Relaxed structures from a DFT study of the etch step O3(g) → O (on 3 Mo) + O2 (near the surface, with no covalent bond to it) (O3 breaking its O-O bond) on monolayer MoS2, with one top S in 16 missing

They can include metastable forms and reference structures, such as a clean host or a free molecule. Learned potentials proposed many of the starting structures, and made any amorphous part.

A slab (Mo16O3S31, net moment 2 μB), relaxed in r2SCAN+rVV10 with the first atom held:
50
Lattice="12.6927 0 0 -6.3464 10.9922 0 0 0 20" pbc="T T F"
S 1.587 0.916 6.052
S 6.335 9.167 5.902
S 4.751 0.926 6.082
S 7.916 0.926 6.081
S 11.084 0.916 6.051
S -0.011 3.672 6.066
S 3.168 3.668 6.08
S 6.334 3.667 6.082
S 9.501 3.668 6.078
S -1.597 6.419 6.066
S 1.575 6.419 6.067
S 4.76 6.413 6.052
S 7.91 6.413 6.051
S -3.186 9.18 6.051
S -0.012 9.175 6.078
S 3.163 9.181 6.051
Mo -0.012 1.823 7.605
Mo 3.158 1.828 7.632
Mo 6.334 1.839 7.642
Mo 9.511 1.828 7.629
Mo -1.601 4.585 7.624
Mo 1.578 4.586 7.626
Mo 4.756 4.596 7.632
Mo 7.913 4.596 7.629
Mo -3.198 7.343 7.605
Mo -0.011 7.339 7.625
Mo 3.176 7.344 7.606
Mo 6.335 7.41 7.557
Mo -4.836 10.045 7.556
Mo 4.813 10.046 7.556
Mo -1.61 10.086 7.63
Mo 1.586 10.086 7.629
O 6.335 9.168 8.625
S 1.543 0.861 9.157
S 4.739 0.917 9.193
S 7.931 0.918 9.192
S 11.124 0.863 9.155
S -0.012 3.655 9.171
S 3.161 3.671 9.185
S 6.335 3.682 9.193
S 9.508 3.671 9.183
S -1.612 6.427 9.17
S 1.589 6.428 9.172
S 4.787 6.478 9.157
S 7.884 6.475 9.155
S -3.253 9.171 9.156
S -0.012 9.168 9.184
S 3.229 9.173 9.155
O 6.79 8.739 11.533
O 5.833 9.472 11.537
